Relaxed surfaces of GeGa3Co4 (Im-3m)

Miller indices refer to the conventional cell with roughly a = 5.7 Å. A slab's termination, or an adsorbate's site, needn't be the most stable one. Unless it was free, the lattice is the bulk crystal's, which may come from another functional.

A (110) slab with H added as an adsorbate (Co48Ga36Ge12H), relaxed in r2SCAN with the first 48 atoms held:
97
Lattice="5.786 8.0476 0 -5.786 8.0476 0 0 0 24.0738" pbc="T T F"
Ge 0 3.685 5.659
Ge -2.893 7.709 5.659
Ga 0 7.709 5.657
Ge 2.893 7.709 5.659
Ga -2.893 11.733 5.657
Ge 0 11.733 5.659
Ga 2.893 11.733 5.657
Ga 0 15.757 5.657
Co -1.446 5.692 5.784
Co 1.446 5.692 5.784
Co -4.339 9.716 5.784
Co -1.447 9.716 5.784
Co 1.447 9.716 5.784
Co 4.339 9.716 5.784
Co -1.446 13.739 5.784
Co 1.446 13.739 5.784
Ga 0 1.704 7.749
Ga -2.893 5.728 7.749
Ga 0 5.697 7.75
Ga 2.893 5.728 7.749
Ga -2.893 9.72 7.75
Ga 2.893 9.72 7.75
Ga 0 9.752 7.749
Ga 0 13.744 7.75
Co -1.46 3.697 7.814
Co 1.46 3.697 7.814
Co -4.353 7.721 7.814
Co -1.433 7.721 7.814
Co 1.433 7.721 7.814
Co 4.353 7.721 7.814
Co -1.46 11.744 7.814
Co 1.46 11.744 7.814
Ga 0 3.752 9.782
Co -1.446 5.763 9.782
Co 1.446 5.763 9.782
Ga -2.893 7.775 9.782
Ge 0 7.775 9.782
Ga 2.893 7.775 9.782
Co -4.339 9.787 9.782
Co -1.446 9.787 9.782
Co 1.446 9.787 9.782
Co 4.339 9.787 9.782
Ge -2.893 11.799 9.782
Ga 0 11.799 9.782
Ge 2.893 11.799 9.782
Co -1.446 13.811 9.782
Co 1.446 13.811 9.782
Ge 0 15.823 9.782
Ga 0.002 1.803 11.794
Co -1.447 3.813 11.781
Co 1.454 3.82 11.782
Ga -2.893 5.82 11.785
Ga -0.002 5.824 11.794
Ga 2.893 5.838 11.797
Co -4.343 7.838 11.776
Co -1.443 7.838 11.776
Co 1.434 7.843 11.786
Co 4.352 7.843 11.786
Ga 2.893 9.839 11.795
Ga -2.893 9.852 11.785
Ga -0.002 9.851 11.794
Co -1.454 11.868 11.782
Co 1.447 11.86 11.781
Ga 0.002 13.871 11.794
Ge 0 3.862 13.805
Co -1.461 5.868 13.759
Co 1.435 5.907 13.764
Ge -2.893 7.886 13.757
Ga -0.032 7.89 13.841
Ge 2.893 7.887 13.831
Co -4.332 9.923 13.755
Co -1.454 9.923 13.755
Co 1.443 9.88 13.765
Co 4.343 9.88 13.765
Ga -2.893 11.942 13.822
Ge 0 11.91 13.805
Ga 2.893 11.882 13.805
Co 1.461 13.916 13.759
Co -1.435 13.955 13.764
Ga 0.032 15.937 13.841
Co -1.396 3.86 15.699
Co 1.388 3.913 15.719
Co -4.183 7.922 15.712
Co -1.603 7.922 15.712
Co 1.396 11.908 15.699
Co -1.388 11.961 15.719
Co 1.447 7.909 15.76
Co 4.339 7.909 15.76
Ga -2.893 5.763 15.941
Ga 0.051 1.829 15.988
Ga -0.061 5.947 15.98
Ga 2.893 5.871 15.96
Ga -0.051 9.876 15.988
Ga -2.893 10.046 15.969
Ga 2.893 9.951 15.96
Ga 0.061 13.995 15.98
H -2.893 7.674 16.766

A (110) slab with H added as an adsorbate (Co48Ga36Ge12H, net moment 0.2 μB), relaxed in r2SCAN with the first 48 atoms held:
97
Lattice="5.786 8.0476 0 -5.786 8.0476 0 0 0 24.0738" pbc="T T F"
Ge 0 3.685 5.659
Ge -2.893 7.709 5.659
Ga 0 7.709 5.657
Ge 2.893 7.709 5.659
Ga -2.893 11.733 5.657
Ge 0 11.733 5.659
Ga 2.893 11.733 5.657
Ga 0 15.757 5.657
Co -1.446 5.692 5.784
Co 1.446 5.692 5.784
Co -4.339 9.716 5.784
Co -1.447 9.716 5.784
Co 1.447 9.716 5.784
Co 4.339 9.716 5.784
Co -1.446 13.739 5.784
Co 1.446 13.739 5.784
Ga 0 1.704 7.749
Ga -2.893 5.728 7.749
Ga 0 5.697 7.75
Ga 2.893 5.728 7.749
Ga -2.893 9.72 7.75
Ga 2.893 9.72 7.75
Ga 0 9.752 7.749
Ga 0 13.744 7.75
Co -1.46 3.697 7.814
Co 1.46 3.697 7.814
Co -4.353 7.721 7.814
Co -1.433 7.721 7.814
Co 1.433 7.721 7.814
Co 4.353 7.721 7.814
Co -1.46 11.744 7.814
Co 1.46 11.744 7.814
Ga 0 3.752 9.782
Co -1.446 5.763 9.782
Co 1.446 5.763 9.782
Ga -2.893 7.775 9.782
Ge 0 7.775 9.782
Ga 2.893 7.775 9.782
Co -4.339 9.787 9.782
Co -1.446 9.787 9.782
Co 1.446 9.787 9.782
Co 4.339 9.787 9.782
Ge -2.893 11.799 9.782
Ga 0 11.799 9.782
Ge 2.893 11.799 9.782
Co -1.446 13.811 9.782
Co 1.446 13.811 9.782
Ge 0 15.823 9.782
Ga 0.002 1.802 11.792
Co -1.446 3.815 11.78
Co 1.451 3.815 11.788
Ga -2.892 5.827 11.79
Ga 0.003 5.823 11.791
Ga 2.891 5.83 11.792
Co -4.345 7.836 11.772
Co -1.445 7.842 11.786
Co 1.442 7.843 11.781
Co 4.348 7.841 11.783
Ga -2.894 9.845 11.79
Ga 2.894 9.846 11.793
Ga 0 9.853 11.794
Co -1.456 11.864 11.78
Co 1.451 11.864 11.785
Ga -0.001 13.87 11.791
Ge -0.001 3.861 13.814
Co -1.44 5.887 13.753
Co 1.446 5.896 13.763
Ge -2.893 7.882 13.807
Ga 0.002 7.895 13.824
Ge 2.894 7.89 13.815
Co -4.334 9.892 13.759
Co -1.449 9.903 13.758
Co 1.45 9.906 13.768
Co 4.342 9.897 13.761
Ga -2.893 11.916 13.822
Ge -0.017 11.91 13.806
Ga 2.907 11.91 13.814
Co -1.449 13.939 13.756
Co 1.449 13.921 13.761
Ga 0.008 15.933 13.822
Co -1.407 3.899 15.721
Co 1.408 3.889 15.725
Co -4.288 7.916 15.74
Co -1.496 7.909 15.728
Co 4.319 7.907 15.735
Co -1.409 11.943 15.72
Co 1.409 11.928 15.716
Co 1.482 7.921 15.755
Ga 0.031 1.84 15.982
Ga -2.912 5.857 15.96
Ga -0.003 5.933 15.967
Ga 2.896 5.861 15.966
Ga -0.015 9.895 15.969
Ga -2.912 9.967 15.979
Ga 2.91 9.964 15.966
Ga 0.029 13.982 15.965
H -4.231 7.635 17.199

A (110) slab with H added as an adsorbate (Co48Ga36Ge12H, net moment 0.6 μB), relaxed in r2SCAN with the first 48 atoms held:
97
Lattice="5.786 8.0476 0 -5.786 8.0476 0 0 0 24.0738" pbc="T T F"
Ga 0 1.844 5.601
Ga -2.893 5.868 5.601
Ga 0 5.935 5.602
Ga 2.893 5.868 5.601
Ga 0 9.892 5.601
Ga -2.893 9.959 5.602
Ga 2.893 9.959 5.602
Ga 0 13.983 5.602
Co -1.411 3.89 5.837
Co 1.411 3.89 5.837
Co -4.304 7.913 5.837
Co -1.482 7.913 5.837
Co 1.482 7.913 5.837
Co 4.304 7.913 5.837
Co -1.411 11.937 5.837
Co 1.411 11.937 5.837
Ge 0 3.868 7.759
Co -1.445 5.889 7.81
Co 1.445 5.889 7.81
Ge -2.893 7.892 7.759
Ga 0 7.897 7.75
Ge 2.893 7.892 7.759
Co -4.338 9.912 7.81
Co -1.448 9.912 7.81
Co 1.448 9.912 7.81
Co 4.338 9.912 7.81
Ga -2.893 11.92 7.75
Ge 0 11.916 7.759
Ga 2.893 11.92 7.75
Co -1.445 13.936 7.81
Co 1.445 13.936 7.81
Ga 0 15.944 7.75
Ga 0 1.808 9.782
Co -1.446 3.82 9.782
Co 1.446 3.82 9.782
Ga -2.893 5.832 9.782
Ga 0 5.831 9.782
Ga 2.893 5.832 9.782
Co -4.339 7.843 9.782
Co -1.446 7.843 9.782
Co 1.446 7.843 9.782
Co 4.339 7.843 9.782
Ga -2.893 9.855 9.782
Ga 0 9.855 9.782
Ga 2.893 9.855 9.782
Co -1.446 11.867 9.782
Co 1.446 11.867 9.782
Ga 0 13.879 9.782
Ga 0 3.754 11.785
Co -1.447 5.769 11.778
Co 1.447 5.769 11.778
Ga -2.894 7.779 11.789
Ge 0 7.791 11.786
Ga 2.894 7.779 11.789
Co -4.347 9.781 11.784
Co -1.455 9.794 11.783
Co 1.455 9.794 11.783
Co 4.347 9.781 11.784
Ge -2.898 11.807 11.794
Ga 0 11.809 11.794
Ge 2.898 11.807 11.794
Co -1.452 13.807 11.792
Co 1.452 13.807 11.792
Ge 0 15.818 11.796
Ga 0 1.681 13.825
Co -1.453 3.691 13.756
Co 1.453 3.691 13.756
Ga -2.862 5.731 13.844
Ga 0 5.706 13.78
Ga 2.862 5.731 13.844
Co -4.345 7.7 13.76
Co -1.425 7.742 13.756
Co 1.425 7.742 13.756
Co 4.345 7.7 13.76
Ga -2.908 9.722 13.818
Ga 2.908 9.722 13.818
Ga 0 9.788 13.805
Co -1.472 11.753 13.766
Co 1.472 11.753 13.766
Ga 0 13.739 13.839
Co -1.333 5.679 15.777
Co 1.333 5.679 15.777
Ga 0 7.815 15.85
Co -4.328 9.685 15.772
Co 4.328 9.685 15.772
Co -1.466 9.755 15.78
Co 1.466 9.755 15.78
Co -1.478 13.74 15.807
Co 1.478 13.74 15.807
Ge 0 3.601 15.897
Ge -2.857 7.699 15.924
Ge 2.857 7.699 15.924
Ga -2.944 11.745 15.94
Ga 2.944 11.745 15.94
Ge 0 11.754 15.909
Ga 0 15.745 15.912
H 0 6.165 16.753

A (110) slab with S added as an adsorbate (Co48Ga36Ge12S, net moment 0.8 μB), relaxed in r2SCAN with the first 48 atoms held:
97
Lattice="5.786 8.0476 0 -5.786 8.0476 0 0 0 24.0738" pbc="T T F"
Ge 0 3.685 5.659
Ge -2.893 7.709 5.659
Ga 0 7.709 5.657
Ge 2.893 7.709 5.659
Ga -2.893 11.733 5.657
Ge 0 11.733 5.659
Ga 2.893 11.733 5.657
Ga 0 15.757 5.657
Co -1.446 5.692 5.784
Co 1.446 5.692 5.784
Co -4.339 9.716 5.784
Co -1.447 9.716 5.784
Co 1.447 9.716 5.784
Co 4.339 9.716 5.784
Co -1.446 13.739 5.784
Co 1.446 13.739 5.784
Ga 0 1.704 7.749
Ga -2.893 5.728 7.749
Ga 0 5.697 7.75
Ga 2.893 5.728 7.749
Ga -2.893 9.72 7.75
Ga 2.893 9.72 7.75
Ga 0 9.752 7.749
Ga 0 13.744 7.75
Co -1.46 3.697 7.814
Co 1.46 3.697 7.814
Co -4.353 7.721 7.814
Co -1.433 7.721 7.814
Co 1.433 7.721 7.814
Co 4.353 7.721 7.814
Co -1.46 11.744 7.814
Co 1.46 11.744 7.814
Ga 0 3.752 9.782
Co -1.446 5.763 9.782
Co 1.446 5.763 9.782
Ga -2.893 7.775 9.782
Ge 0 7.775 9.782
Ga 2.893 7.775 9.782
Co -4.339 9.787 9.782
Co -1.446 9.787 9.782
Co 1.446 9.787 9.782
Co 4.339 9.787 9.782
Ge -2.893 11.799 9.782
Ga 0 11.799 9.782
Ge 2.893 11.799 9.782
Co -1.446 13.811 9.782
Co 1.446 13.811 9.782
Ge 0 15.823 9.782
Ga 0 1.816 11.788
Co -1.462 3.821 11.786
Co 1.462 3.82 11.786
Ga -2.898 5.825 11.79
Ga 0 5.815 11.791
Ga 2.898 5.824 11.79
Co -4.347 7.845 11.776
Co -1.445 7.838 11.781
Co 1.445 7.838 11.78
Co 4.347 7.845 11.776
Ga 0 9.848 11.798
Ga -2.884 9.852 11.802
Ga 2.884 9.852 11.802
Co -1.445 11.855 11.785
Co 1.445 11.855 11.785
Ga 0 13.869 11.789
Ge 0 3.872 13.822
Co -1.45 5.873 13.759
Co 1.45 5.872 13.759
Ge -2.914 7.886 13.779
Ga 0.001 7.858 13.797
Ge 2.913 7.886 13.778
Co -4.338 9.935 13.756
Co -1.419 9.91 13.807
Co 1.419 9.911 13.807
Co 4.338 9.935 13.756
Ga -2.871 11.917 13.841
Ge 0 11.913 13.82
Ga 2.87 11.918 13.842
Co -1.442 13.921 13.753
Co 1.442 13.922 13.753
Ga 0 15.958 13.8
Co -1.431 3.881 15.748
Co 1.431 3.88 15.748
Co -1.534 7.85 15.686
Co -4.285 7.946 15.68
Co 1.535 7.85 15.684
Co 4.284 7.946 15.68
Co -1.358 12.025 15.782
Co 1.357 12.025 15.782
Ga 0 14.122 15.943
Ga -0.001 1.843 15.979
Ga -2.926 5.874 15.999
Ga 0.001 5.916 15.958
Ga 2.925 5.874 16
Ga 0.001 9.665 16.012
Ga -2.867 9.958 15.957
Ga 2.867 9.958 15.958
S 0 11.452 17.438

A (110) slab with S added as an adsorbate (Co48Ga36Ge12S, net moment 0.7 μB), relaxed in r2SCAN with the first 48 atoms held:
97
Lattice="5.786 8.0476 0 -5.786 8.0476 0 0 0 24.0738" pbc="T T F"
Ge 0 3.685 5.659
Ge -2.893 7.709 5.659
Ga 0 7.709 5.657
Ge 2.893 7.709 5.659
Ga -2.893 11.733 5.657
Ge 0 11.733 5.659
Ga 2.893 11.733 5.657
Ga 0 15.757 5.657
Co -1.446 5.692 5.784
Co 1.446 5.692 5.784
Co -4.339 9.716 5.784
Co -1.447 9.716 5.784
Co 1.447 9.716 5.784
Co 4.339 9.716 5.784
Co -1.446 13.739 5.784
Co 1.446 13.739 5.784
Ga 0 1.704 7.749
Ga -2.893 5.728 7.749
Ga 0 5.697 7.75
Ga 2.893 5.728 7.749
Ga -2.893 9.72 7.75
Ga 2.893 9.72 7.75
Ga 0 9.752 7.749
Ga 0 13.744 7.75
Co -1.46 3.697 7.814
Co 1.46 3.697 7.814
Co -4.353 7.721 7.814
Co -1.433 7.721 7.814
Co 1.433 7.721 7.814
Co 4.353 7.721 7.814
Co -1.46 11.744 7.814
Co 1.46 11.744 7.814
Ga 0 3.752 9.782
Co -1.446 5.763 9.782
Co 1.446 5.763 9.782
Ga -2.893 7.775 9.782
Ge 0 7.775 9.782
Ga 2.893 7.775 9.782
Co -4.339 9.787 9.782
Co -1.446 9.787 9.782
Co 1.446 9.787 9.782
Co 4.339 9.787 9.782
Ge -2.893 11.799 9.782
Ga 0 11.799 9.782
Ge 2.893 11.799 9.782
Co -1.446 13.811 9.782
Co 1.446 13.811 9.782
Ge 0 15.823 9.782
Ga 0.008 1.809 11.8
Co -1.443 3.822 11.788
Co 1.456 3.809 11.782
Ga -2.893 5.822 11.792
Ga 0.005 5.82 11.789
Ga 2.893 5.826 11.791
Co -4.347 7.839 11.78
Co -1.439 7.839 11.78
Co 1.445 7.844 11.775
Co 4.341 7.844 11.775
Ga -2.893 9.843 11.798
Ga -0.008 9.856 11.8
Ga 2.893 9.858 11.789
Co -1.456 11.856 11.782
Co 1.443 11.869 11.788
Ga -0.005 13.868 11.789
Ge 0.023 3.864 13.828
Co -1.437 5.883 13.76
Co 1.443 5.873 13.754
Ge -2.893 7.852 13.785
Ga 0.017 7.895 13.797
Ge 2.893 7.906 13.786
Co -4.314 9.904 13.803
Co -1.472 9.904 13.803
Co 1.442 9.934 13.755
Co 4.344 9.934 13.755
Ga -2.893 11.914 13.825
Ge -0.023 11.912 13.828
Ga 2.893 11.926 13.831
Co -1.443 13.921 13.754
Co 1.437 13.931 13.76
Ga -0.017 15.942 13.797
Co -1.382 3.889 15.738
Co -4.338 7.863 15.705
Co -1.448 7.863 15.705
Co 1.486 7.945 15.683
Co 4.3 7.945 15.683
Co 1.382 11.937 15.738
Co 1.456 3.952 15.787
Co -1.456 11.999 15.787
Ga 2.893 5.988 15.947
Ga 0.003 1.834 15.962
Ga -2.893 5.844 15.959
Ga 0.035 5.948 15.985
Ga -2.893 9.777 15.995
Ga -0.003 9.882 15.962
Ga 2.893 9.973 15.98
Ga -0.035 13.996 15.985
S -2.893 11.582 17.442
